Relaxed crystal structures

TbB2 (P6/mmm), relaxed in PBE:
{"group": "P6/mmm", "cell": {"a": 3.303, "c": 3.905}, "sites": [["Tb", "1a", 0, 0, 0], ["B", "2d", "1/3", "2/3", 0.5]]}

TbRu2Si2 (I4/mmm), relaxed in PBE:
{"group": "I4/mmm", "cell": {"a": 4.181, "c": 9.613}, "sites": [["Tb", "2a", 0, 0, 0], ["Ru", "4d", 0, 0.5, 0.25], ["Si", "4e", 0, 0, 0.3682]]}

Tb2HfB6 (P6/mmm), relaxed in PBE:
{"group": "P6/mmm", "cell": {"a": 3.234, "c": 11.352}, "sites": [["Hf", "1a", 0, 0, 0], ["Tb", "2e", 0, 0, 0.3273], ["B", "4h", "1/3", "2/3", 0.1502], ["B", "2d", "1/3", "2/3", 0.5]]}

Tb2TaB6 (P6/mmm), relaxed in PBE:
{"group": "P6/mmm", "cell": {"a": 3.189, "c": 11.237}, "sites": [["Ta", "1a", 0, 0, 0], ["Tb", "2e", 0, 0, 0.3232], ["B", "4h", "1/3", "2/3", 0.1462], ["B", "2d", "1/3", "2/3", 0.5]]}

Tb2TiB6 (P6/mmm), relaxed in PBE:
{"group": "P6/mmm", "cell": {"a": 3.186, "c": 11.161}, "sites": [["Ti", "1a", 0, 0, 0], ["Tb", "2e", 0, 0, 0.3224], ["B", "4h", "1/3", "2/3", 0.1404], ["B", "2d", "1/3", "2/3", 0.5]]}

Tb3Ta2B10 (P6/mmm), relaxed in PBE:
{"group": "P6/mmm", "cell": {"a": 3.171, "c": 18.557}, "sites": [["Tb", "1a", 0, 0, 0], ["Ta", "2e", 0, 0, 0.1962], ["Tb", "2e", 0, 0, 0.3924], ["B", "4h", "1/3", "2/3", 0.1076], ["B", "4h", "1/3", "2/3", 0.2851], ["B", "2d", "1/3", "2/3", 0.5]]}

Tb3V2B10 (P6/mmm), relaxed in PBE:
{"group": "P6/mmm", "cell": {"a": 3.128, "c": 18.1}, "sites": [["Tb", "1a", 0, 0, 0], ["V", "2e", 0, 0, 0.1944], ["Tb", "2e", 0, 0, 0.3884], ["B", "4h", "1/3", "2/3", 0.1117], ["B", "4h", "1/3", "2/3", 0.2774], ["B", "2d", "1/3", "2/3", 0.5]]}

Tb2WB6 (P6/mmm), relaxed in PBE:
{"group": "P6/mmm", "cell": {"a": 3.18, "c": 11.077}, "sites": [["W", "1a", 0, 0, 0], ["Tb", "2e", 0, 0, 0.3195], ["B", "4h", "1/3", "2/3", 0.1441], ["B", "2d", "1/3", "2/3", 0.5]]}

TbCo2B2 (I4/mmm), relaxed in PBE:
{"group": "I4/mmm", "cell": {"a": 3.551, "c": 9.474}, "sites": [["Tb", "2a", 0, 0, 0], ["Co", "4d", 0, 0.5, 0.25], ["B", "4e", 0, 0, 0.3467]]}

Tb3Nb2B10 (P6/mmm), relaxed in PBE:
{"group": "P6/mmm", "cell": {"a": 3.179, "c": 18.558}, "sites": [["Tb", "1a", 0, 0, 0], ["Nb", "2e", 0, 0, 0.1963], ["Tb", "2e", 0, 0, 0.3924], ["B", "4h", "1/3", "2/3", 0.1074], ["B", "4h", "1/3", "2/3", 0.2854], ["B", "2d", "1/3", "2/3", 0.5]]}

TbTaB4 (P6/mmm), relaxed in PBE:
{"group": "P6/mmm", "cell": {"a": 3.147, "c": 7.307}, "sites": [["Ta", "1a", 0, 0, 0], ["Tb", "1b", 0, 0, 0.5], ["B", "4h", "1/3", "2/3", 0.226]]}
